Relaxed surfaces of Be3CdTe4 (P-43m)

Miller indices refer to the conventional cell with roughly a = 5.9 Å. A slab's termination, or an adsorbate's site, needn't be the most stable one. Unless it was free, the lattice is the bulk crystal's, which may come from another functional.

A (110) slab (9 Be, 3 Cd and 12 Te atoms), relaxed in r2SCAN with the first 8 atoms held:
24
Lattice="5.897 0 0 0 8.3397 0 0 0 24.9567" pbc="T T F"
Cd 0 0 11.36
Te 4.315 2.237 11.36
Be 0 4.17 11.36
Te 4.315 6.103 11.36
Te 1.582 4.17 13.293
Be 2.949 2.085 13.445
Be 2.949 6.255 13.445
Te 1.582 0 13.597
Te 4.188 1.881 7.12
Te 4.188 6.459 7.12
Cd 5.554 4.17 7.541
Be 5.471 0 7.782
Te 1.583 0 9.097
Be 2.97 2.091 9.246
Be 2.97 6.249 9.246
Te 1.611 4.17 9.422
Te 4.369 1.954 15.472
Te 4.369 6.386 15.472
Be 0.002 0 15.55
Cd 0.153 4.17 15.726
Be 2.597 2.036 17.084
Be 2.597 6.303 17.084
Te 1.367 0 17.617
Te 1.828 4.17 17.963

A (100) slab (9 Be, 3 Cd and 12 Te atoms), relaxed in r2SCAN:
24
Lattice="5.897 0 0 0 5.897 0 0 0 32.0711" pbc="T T F"
Be 2.949 0 8.538
Te 4.32 1.761 8.503
Te 1.578 4.137 8.503
Cd 0 0 10.01
Be 2.949 2.949 10.232
Te 1.55 1.55 11.73
Te 4.347 4.347 11.73
Be 2.949 0 13.094
Be 0 2.949 13.096
Te 4.309 1.588 14.456
Te 1.588 4.309 14.456
Cd 0 0 16.036
Be 2.949 2.949 16.036
Te 1.588 1.588 17.615
Te 4.309 4.309 17.615
Be 2.949 0 18.976
Be 0 2.949 18.977
Te 4.347 1.55 20.341
Te 1.55 4.347 20.341
Be 2.949 2.949 21.839
Cd 0 0 22.061
Be 0 2.949 23.533
Te 1.761 1.578 23.568
Te 4.137 4.32 23.568

A (331) slab (24 Be, 8 Cd and 32 Te atoms), relaxed in r2SCAN with the first 27 atoms held:
64
Lattice="8.3397 0 0 4.1698 18.1759 0 0 0 24.3117" pbc="T T F"
Te 2.237 2.287 9.994
Te 6.103 2.287 9.994
Te 4.17 11.549 10.192
Be 4.17 3.826 10.357
Cd 8.34 3.826 10.357
Be 6.255 12.914 10.357
Be 10.425 12.914 10.357
Te 8.34 17.359 11.249
Te 2.237 8.027 11.347
Te 6.103 8.027 11.347
Te 4.17 17.289 11.545
Be 2.085 0.478 11.71
Be 6.255 0.478 11.71
Be 4.17 9.566 11.71
Cd 8.34 9.566 11.71
Te 4.17 4.923 12.601
Te 6.103 13.766 12.7
Te 10.577 13.766 12.7
Te 8.34 4.853 12.898
Be 2.085 6.218 13.063
Be 6.255 6.218 13.063
Be 4.17 15.306 13.063
Cd 8.34 15.306 13.063
Te 4.17 10.662 13.954
Te 1.933 1.33 14.053
Te 6.407 1.33 14.053
Te 8.34 10.593 14.251
Te 8.34 0.273 7.103
Te 6.469 8.812 7.244
Te 10.211 8.812 7.244
Te 8.34 17.933 7.331
Cd 4.17 10.004 7.915
Be 2.132 0.82 8.076
Be 6.208 0.82 8.076
Be 8.34 9.89 8.177
Te 8.34 5.804 8.516
Te 4.17 5.611 8.673
Te 6.409 14.614 8.669
Te 10.271 14.614 8.669
Cd 4.17 16.195 8.795
Be 2.098 6.978 8.903
Be 6.241 6.978 8.903
Be 8.34 16.032 8.96
Te 8.34 11.625 9.905
Be 6.23 11.996 14.422
Be 10.45 11.996 14.422
Be 8.34 2.866 14.456
Cd 4.17 2.955 14.561
Be 8.34 8.411 15.171
Be 6.262 17.499 15.22
Be 10.417 17.499 15.22
Te 4.17 16.358 15.403
Te 1.908 7.023 15.5
Te 6.432 7.023 15.5
Cd 4.17 8.496 15.491
Te 8.34 16.446 15.916
Be 8.34 14.07 16.465
Be 2.024 4.891 16.609
Be 6.315 4.891 16.609
Cd 4.17 13.984 16.737
Te 8.34 3.602 16.847
Te 6.488 12.654 16.821
Te 10.191 12.654 16.821
Te 4.17 3.985 17.235

A (310) slab (18 Be, 6 Cd and 24 Te atoms), relaxed in r2SCAN with the first 24 atoms held:
48
Lattice="5.897 0 0 0 18.648 0 0 0 28.366" pbc="T T F"
Te 1.582 15.919 11.716
Cd 0 1.865 11.852
Be 0 11.189 11.852
Te 1.582 6.459 11.988
Te 4.315 12.918 12.716
Be 2.949 8.392 12.784
Be 2.949 17.716 12.784
Te 4.315 3.866 12.852
Te 1.582 10.324 13.581
Be 0 5.594 13.717
Cd 0 14.918 13.717
Te 1.582 0.864 13.853
Be 2.949 2.797 14.649
Te 4.315 7.323 14.581
Be 2.949 12.121 14.649
Te 4.315 16.919 14.717
Te 1.582 4.73 15.446
Be 0 0 15.582
Cd 0 9.324 15.582
Te 1.582 13.918 15.718
Te 4.315 1.729 16.446
Be 2.949 6.527 16.514
Be 2.949 15.851 16.514
Te 4.315 11.325 16.582
Te 1.239 17.808 8.237
Te 4.382 14.834 9.071
Be 2.648 16.34 9.36
Be 2.394 0.748 9.625
Te 1.619 2.97 9.761
Te 1.348 12.214 9.976
Be 5.723 16.705 9.954
Be 2.949 10.703 10.494
Be 2.971 13.904 10.887
Te 4.256 18.487 10.901
Te 4.557 9.211 10.994
Be 2.591 4.44 11.368
Cd 5.597 3.951 17.208
Te 1.772 17.962 17.301
Be 5.853 13.094 17.455
Te 1.472 8.317 17.671
Be 2.802 10.333 18.388
Te 4.147 14.67 18.403
Te 4.098 5.748 18.563
Cd 5.88 16.588 18.552
Be 5.317 7.736 18.825
Te 1.611 12.36 19.225
Te 3.895 9.046 20.307
Cd 5.685 10.924 20.38
